Relaxed structures from a DFT study of NO adsorbed on Ni/Si-terminated NiSi(010) (axes b < a < c)

They can include metastable forms and reference structures, such as a clean host or a free molecule. Learned potentials proposed many of the starting structures, and made any amorphous part.

A slab (NNi40OSi40), relaxed in rev-vdW-DF2 with the first 32 atoms held:
82
Lattice="11.2008 0 0 -5.6004 10.3126 0 0 0 20" pbc="T T F"
Ni 1.742 0.04 6
Ni 7.342 0.04 6
Si -0.473 0.931 6
Si 5.128 0.931 6
Ni 1.058 2.618 6
Ni 6.659 2.618 6
Si 3.273 3.509 6
Si 8.873 3.509 6
Ni 1.742 5.196 6
Ni 7.343 5.196 6
Si -0.473 6.087 6
Si 5.128 6.087 6
Ni 1.058 7.774 6
Ni 6.659 7.774 6
Si -2.328 8.666 6
Si 3.273 8.666 6
Si 2.328 1.647 7.682
Si 7.928 1.647 7.682
Ni -1.058 2.538 7.682
Ni 4.542 2.538 7.682
Si 0.473 4.225 7.682
Si 6.073 4.225 7.682
Ni -1.742 5.117 7.682
Ni 3.858 5.117 7.682
Si -3.273 6.803 7.682
Si 2.328 6.803 7.682
Ni -1.058 7.695 7.682
Ni 4.542 7.695 7.682
Si 0.473 9.382 7.682
Si 6.073 9.382 7.682
Ni -1.742 10.273 7.682
Ni 3.858 10.273 7.682
Si 5.136 0.94 9.33
Ni 1.034 2.628 9.343
Ni 6.663 2.616 9.328
Si 3.242 3.525 9.335
Si 8.868 3.517 9.35
Ni 6.645 7.79 9.341
Si -2.362 8.67 9.329
Si 3.28 8.691 9.344
Ni 7.354 0.045 9.376
Ni 1.729 0.054 9.352
Si -0.483 0.917 9.376
Ni 1.742 5.215 9.37
Ni 7.344 5.21 9.379
Si -0.461 6.099 9.356
Si 5.133 6.085 9.354
Ni 1.083 7.792 9.406
Si 7.943 1.626 11.043
Si 2.305 1.66 11.024
Ni -1.077 2.528 11.027
Ni 4.499 2.54 10.979
Si 0.446 4.209 11.032
Si 6.053 4.173 10.976
Ni -1.75 5.132 11.026
Ni -1.096 7.71 10.988
Ni 4.534 7.701 10.96
Si 0.399 9.427 11.015
Ni -1.763 10.3 10.979
Ni 3.886 5.12 11.069
Si 2.378 6.8 11.074
Si -3.285 6.851 11.056
Si 6.107 9.357 11.07
Ni 3.904 10.247 11.138
Ni 7.308 5.206 12.487
Ni 0.999 7.838 12.483
Ni 1.767 0.104 12.6
Ni 7.261 0.095 12.571
Ni 6.63 2.639 12.556
Ni 1.07 2.669 12.594
Ni 1.737 5.21 12.555
Si -0.385 6.072 12.625
Si -0.365 0.944 12.697
Si 5.117 0.933 12.685
Si 3.213 3.461 12.689
Si 8.77 3.479 12.65
Ni 6.67 7.814 12.691
Si -2.392 8.671 12.652
Si 3.121 8.665 12.689
Si 5.177 5.904 12.781
N 5.131 7.359 13.728
O 4.002 8.16 14.056

A slab (NNi40OSi40), relaxed in rev-vdW-DF2 with the first 32 atoms held:
82
Lattice="11.2008 0 0 -5.6004 10.3126 0 0 0 20" pbc="T T F"
Ni 1.742 0.04 6
Ni 7.342 0.04 6
Si -0.473 0.931 6
Si 5.128 0.931 6
Ni 1.058 2.618 6
Ni 6.659 2.618 6
Si 3.273 3.509 6
Si 8.873 3.509 6
Ni 1.742 5.196 6
Ni 7.343 5.196 6
Si -0.473 6.087 6
Si 5.128 6.087 6
Ni 1.058 7.774 6
Ni 6.659 7.774 6
Si -2.328 8.666 6
Si 3.273 8.666 6
Si 2.328 1.647 7.682
Si 7.928 1.647 7.682
Ni -1.058 2.538 7.682
Ni 4.542 2.538 7.682
Si 0.473 4.225 7.682
Si 6.073 4.225 7.682
Ni -1.742 5.117 7.682
Ni 3.858 5.117 7.682
Si -3.273 6.803 7.682
Si 2.328 6.803 7.682
Ni -1.058 7.695 7.682
Ni 4.542 7.695 7.682
Si 0.473 9.382 7.682
Si 6.073 9.382 7.682
Ni -1.742 10.273 7.682
Ni 3.858 10.273 7.682
Ni 7.326 0.057 9.346
Si 3.239 3.509 9.326
Ni 1.726 5.208 9.349
Si 5.149 6.099 9.325
Ni 6.673 7.777 9.338
Si 3.221 8.661 9.313
Ni 1.754 0.055 9.358
Si 5.133 0.938 9.359
Si -0.468 0.974 9.35
Ni 1.049 2.642 9.357
Ni 6.681 2.638 9.394
Si 8.918 3.523 9.389
Ni 7.369 5.195 9.377
Si -0.496 6.078 9.388
Ni 1.027 7.782 9.353
Si -2.319 8.672 9.36
Si 6.016 9.378 10.933
Ni 3.844 10.257 10.935
Si 7.959 1.649 11.045
Ni 4.508 2.546 10.983
Si 5.998 4.27 11.002
Ni 3.836 5.139 10.956
Si 2.325 6.828 11.016
Ni 4.492 7.699 10.97
Si 0.468 9.372 11.043
Si 2.319 1.661 11.055
Ni -1.078 2.545 11.089
Si 0.52 4.221 11.085
Si -3.258 6.782 11.05
Ni -1.064 7.694 11.065
Ni -1.746 10.275 11.053
Ni -1.68 5.114 11.181
Ni 1.649 0.029 12.505
Ni 6.585 2.687 12.48
Ni 6.58 7.807 12.523
Ni 7.362 0.077 12.555
Si 5.22 0.92 12.641
Si 3.201 3.49 12.634
Ni 1.817 5.281 12.607
Ni 7.227 5.267 12.577
Ni 1.166 7.866 12.61
Si -2.477 8.629 12.648
Ni 1.102 2.631 12.656
Si 8.676 3.537 12.715
Si -0.298 6.139 12.714
Si 5.077 6.082 12.677
Si 3.34 8.702 12.768
Si 10.62 0.359 12.94
N -0.61 2.098 13.229
O 9.595 2.846 13.973

A slab (NNi40OSi40), relaxed in rev-vdW-DF2 with the first 32 atoms held:
82
Lattice="11.2008 0 0 -5.6004 10.3126 0 0 0 20" pbc="T T F"
Ni 1.742 0.04 6
Ni 7.342 0.04 6
Si -0.473 0.931 6
Si 5.128 0.931 6
Ni 1.058 2.618 6
Ni 6.659 2.618 6
Si 3.273 3.509 6
Si 8.873 3.509 6
Ni 1.742 5.196 6
Ni 7.343 5.196 6
Si -0.473 6.087 6
Si 5.128 6.087 6
Ni 1.058 7.774 6
Ni 6.659 7.774 6
Si -2.328 8.666 6
Si 3.273 8.666 6
Si 2.328 1.647 7.682
Si 7.928 1.647 7.682
Ni -1.058 2.538 7.682
Ni 4.542 2.538 7.682
Si 0.473 4.225 7.682
Si 6.073 4.225 7.682
Ni -1.742 5.117 7.682
Ni 3.858 5.117 7.682
Si -3.273 6.803 7.682
Si 2.328 6.803 7.682
Ni -1.058 7.695 7.682
Ni 4.542 7.695 7.682
Si 0.473 9.382 7.682
Si 6.073 9.382 7.682
Ni -1.742 10.273 7.682
Ni 3.858 10.273 7.682
Si 5.152 0.919 9.337
Ni 6.665 2.63 9.341
Si 3.256 3.531 9.331
Ni 7.351 5.213 9.34
Si -0.475 6.083 9.346
Ni 1.054 7.769 9.327
Ni 6.645 7.79 9.35
Si -2.349 8.671 9.342
Ni 1.741 0.052 9.363
Ni 7.345 0.057 9.392
Si -0.479 0.949 9.372
Ni 1.059 2.633 9.403
Si 8.868 3.517 9.352
Ni 1.741 5.204 9.376
Si 5.125 6.091 9.36
Si 3.264 8.683 9.352
Ni 4.536 2.528 10.901
Si 2.392 1.631 11.037
Si 6.075 4.234 10.999
Si 0.427 4.252 11.049
Ni -1.749 5.123 11.037
Si -3.284 6.796 11.035
Si 2.333 6.802 11.037
Ni -1.087 7.676 10.996
Ni 4.513 7.704 11.017
Si 0.462 9.312 10.998
Si 6.048 9.38 11.038
Ni -1.698 10.264 11.047
Si 7.883 1.693 11.09
Ni -1.105 2.562 11.068
Ni 3.893 5.109 11.078
Ni 3.853 10.306 11.058
Ni 7.286 0.057 12.526
Ni 1.114 2.676 12.513
Ni 1.752 0.065 12.557
Si -0.346 0.947 12.636
Ni 6.502 2.683 12.646
Ni 1.748 5.23 12.576
Ni 7.294 5.252 12.586
Ni 1.056 7.801 12.594
Ni 6.652 7.813 12.576
Si 3.26 3.5 12.689
Si 8.696 3.498 12.679
Si -0.398 6.069 12.685
Si 5.172 6.112 12.686
Si -2.412 8.617 12.652
Si 3.18 8.656 12.668
Si 5.159 0.769 12.771
N 4.707 2.756 13.486
O 4.319 1.437 14.094
